Relaxed structures: Fm-3m Cu(111) on Imma Ca3GeO(121)

11 cells of Cu(111) on 1 of Ca3GeO(121), with [21-3] along [1-11]; the film is strained by +4.7% and −1.6% in the plane and −0.8% along its normal. The learned potential PET-MAD placed the film on the substrate, for up to three pairs of terminations. DFT then relaxed up to 6 Å on each side of the interface, with the rest of the substrate held and the rest of the film rigid, and the same atoms of each slab alone.

The strained slab of Fm-3m Cu(111) alone (Cu66), relaxed in r2SCAN+rVV10:
66
Lattice="6.6461 0 0 -0.0313 9.4113 0 0 0 24" pbc="T T F"
Cu 5.064 0.694 6.98
Cu 0.833 1.545 6.98
Cu 3.245 2.404 6.979
Cu 5.659 3.256 6.98
Cu 1.427 4.113 6.979
Cu 3.843 4.969 6.976
Cu 6.255 5.825 6.98
Cu 2.021 6.678 6.979
Cu 4.435 7.532 6.98
Cu 0.205 8.393 6.98
Cu 2.621 9.248 6.977
Cu 1.166 0.109 8.982
Cu 3.577 0.968 8.983
Cu 5.994 1.822 8.983
Cu 1.758 2.679 8.983
Cu 4.174 3.534 8.983
Cu 6.587 4.388 8.982
Cu 2.357 5.245 8.982
Cu 4.769 6.099 8.984
Cu 0.536 6.958 8.983
Cu 2.95 7.811 8.982
Cu 5.363 8.668 8.982
Cu 6.319 0.386 10.993
Cu 2.086 1.245 10.994
Cu 4.503 2.099 10.995
Cu 0.269 2.956 10.995
Cu 2.683 3.812 10.994
Cu 5.097 4.666 10.995
Cu 0.864 5.522 10.993
Cu 3.279 6.377 10.994
Cu 5.692 7.235 10.995
Cu 1.462 8.089 10.996
Cu 3.872 8.944 10.994
Cu 4.834 0.666 13.006
Cu 0.602 1.522 13.006
Cu 3.016 2.377 13.006
Cu 5.429 3.233 13.006
Cu 1.197 4.088 13.006
Cu 3.611 4.944 13.006
Cu 6.025 5.8 13.006
Cu 1.793 6.655 13.006
Cu 4.207 7.511 13.006
Cu -0.025 8.366 13.006
Cu 2.389 9.222 13.006
Cu 0.933 0.083 15.021
Cu 3.347 0.939 15.021
Cu 5.761 1.794 15.021
Cu 1.528 2.65 15.021
Cu 3.942 3.505 15.021
Cu 6.356 4.361 15.021
Cu 2.124 5.216 15.021
Cu 4.538 6.072 15.021
Cu 0.306 6.928 15.021
Cu 2.72 7.783 15.021
Cu 5.134 8.639 15.021
Cu 6.097 0.356 17.024
Cu 1.865 1.211 17.024
Cu 4.279 2.067 17.024
Cu 0.046 2.923 17.024
Cu 2.46 3.778 17.024
Cu 4.874 4.634 17.024
Cu 0.642 5.489 17.024
Cu 3.056 6.345 17.024
Cu 5.47 7.2 17.024
Cu 1.238 8.056 17.024
Cu 3.652 8.912 17.024

The interface (Ca42Cu66Ge14O14), relaxed in r2SCAN+rVV10:
136
Lattice="6.6461 0 0 -0.0313 9.4113 0 0 0 48" pbc="T T F"
Ca 4.326 4.63 6.625
Ca 2.362 9.367 6.631
Ca 6.579 7.018 7.735
Ca 0.116 2.31 7.846
O 6.334 4.663 7.796
O 0.344 9.347 7.801
Ge 3.347 2.308 8.053
Ge 3.367 7.012 8.062
Ca 1.698 4.777 9.436
Ca 4.995 9.402 9.444
Ca 1.639 9.182 9.65
Ca 5.053 4.633 9.655
Ca 3.207 2.303 11.127
Ge 0.026 2.267 11.2
O 3.351 4.644 11.247
Ge 0.028 6.973 11.207
O 3.327 9.364 11.249
Ca 3.479 7.009 11.336
Ca 5.152 4.454 12.731
Ca 1.525 9.361 12.729
Ca 4.88 0.153 13.017
Ca 1.83 4.657 13.019
Ca 6.513 7.014 14.39
Ge 3.346 2.315 14.54
O 0.019 4.662 14.536
Ge 3.339 7.008 14.531
O 0.004 9.367 14.536
Ca 0.172 2.309 14.681
Ca 4.855 4.667 16.052
Ca 1.804 9.17 16.054
Ca 1.533 4.869 16.34
Ca 5.129 9.373 16.342
Ca 3.197 2.319 17.713
Ge 0.023 2.313 17.854
O 3.334 4.673 17.859
Ge -0.002 7.032 17.863
O 3.318 9.378 17.859
Ca 3.471 7.026 18.004
Ca 5.134 4.476 19.378
Ca 1.507 9.383 19.375
Ca 4.863 0.175 19.663
Ca 1.813 4.679 19.665
Ca 6.495 7.036 21.036
Ge 3.328 2.337 21.186
O 0.002 4.684 21.182
Ge 3.321 7.03 21.177
O -0.014 9.389 21.182
Ca 0.154 2.331 21.327
Ca 4.837 4.689 22.698
Ca 1.787 9.192 22.701
Ca 1.515 4.891 22.986
Ca 5.111 9.395 22.988
Ca 3.223 2.334 24.407
Ge -0.005 2.364 24.442
O 3.303 4.706 24.446
O 3.315 9.382 24.444
Ge -0.015 7.072 24.458
Ca 3.422 7.039 24.588
Ca 5.056 0.09 26.083
Ca 1.585 4.689 26.081
Ca 1.568 9.368 26.342
Ca 5.042 4.621 26.352
Ge 3.289 2.331 27.532
Ge 3.321 7.038 27.614
O 0.243 4.676 27.831
O 6.367 9.409 27.83
Ca 0.042 2.323 28.345
Ca 6.598 7.032 28.32
Ca 4.299 0.01 29.044
Ca 2.34 4.676 29.05
Cu 2.197 1.921 31.233
Cu 4.612 2.75 31.245
Cu 3.389 7.05 31.179
Cu 5.217 5.356 31.297
Cu 1.573 8.762 31.3
Cu 6.43 1.069 31.352
Cu 0.392 3.631 31.354
Cu 0.977 6.188 31.363
Cu 5.8 7.892 31.359
Cu 4.02 0.231 31.601
Cu 2.844 4.474 31.593
Cu 5.501 3.9 33.325
Cu 1.918 7.325 33.335
Cu 2.475 0.468 33.39
Cu 4.992 1.373 33.431
Cu 0.721 2.203 33.361
Cu 3.126 2.953 33.391
Cu 1.293 4.744 33.417
Cu 3.755 5.674 33.4
Cu 6.147 6.451 33.374
Cu 4.309 8.127 33.402
Cu 0.073 9.021 33.356
Cu 1.021 0.758 35.392
Cu 3.452 1.59 35.412
Cu 5.874 2.495 35.401
Cu 1.641 3.316 35.403
Cu 4.037 4.176 35.382
Cu 6.451 5.025 35.391
Cu 2.231 5.898 35.395
Cu 4.656 6.746 35.422
Cu 0.418 7.6 35.38
Cu 2.82 8.453 35.397
Cu 5.24 9.304 35.395
Cu 3.783 0.184 37.423
Cu 6.197 1.039 37.423
Cu 1.964 1.895 37.423
Cu 4.378 2.75 37.423
Cu 0.146 3.606 37.423
Cu 2.56 4.461 37.423
Cu 4.974 5.317 37.423
Cu 0.742 6.173 37.423
Cu 3.156 7.028 37.423
Cu 5.569 7.884 37.423
Cu 1.337 8.739 37.423
Cu 2.296 0.456 39.438
Cu 4.71 1.312 39.438
Cu 0.477 2.167 39.438
Cu 2.891 3.023 39.438
Cu 5.305 3.878 39.438
Cu 1.073 4.734 39.438
Cu 3.487 5.59 39.438
Cu 5.901 6.445 39.438
Cu 1.669 7.301 39.438
Cu 4.083 8.156 39.438
Cu 6.497 9.012 39.438
Cu 0.814 0.729 41.441
Cu 3.228 1.585 41.441
Cu 5.641 2.44 41.441
Cu 1.409 3.296 41.441
Cu 3.823 4.151 41.441
Cu 6.237 5.007 41.441
Cu 2.005 5.862 41.441
Cu 4.419 6.718 41.441
Cu 0.187 7.574 41.441
Cu 2.601 8.429 41.441
Cu 5.014 9.285 41.441
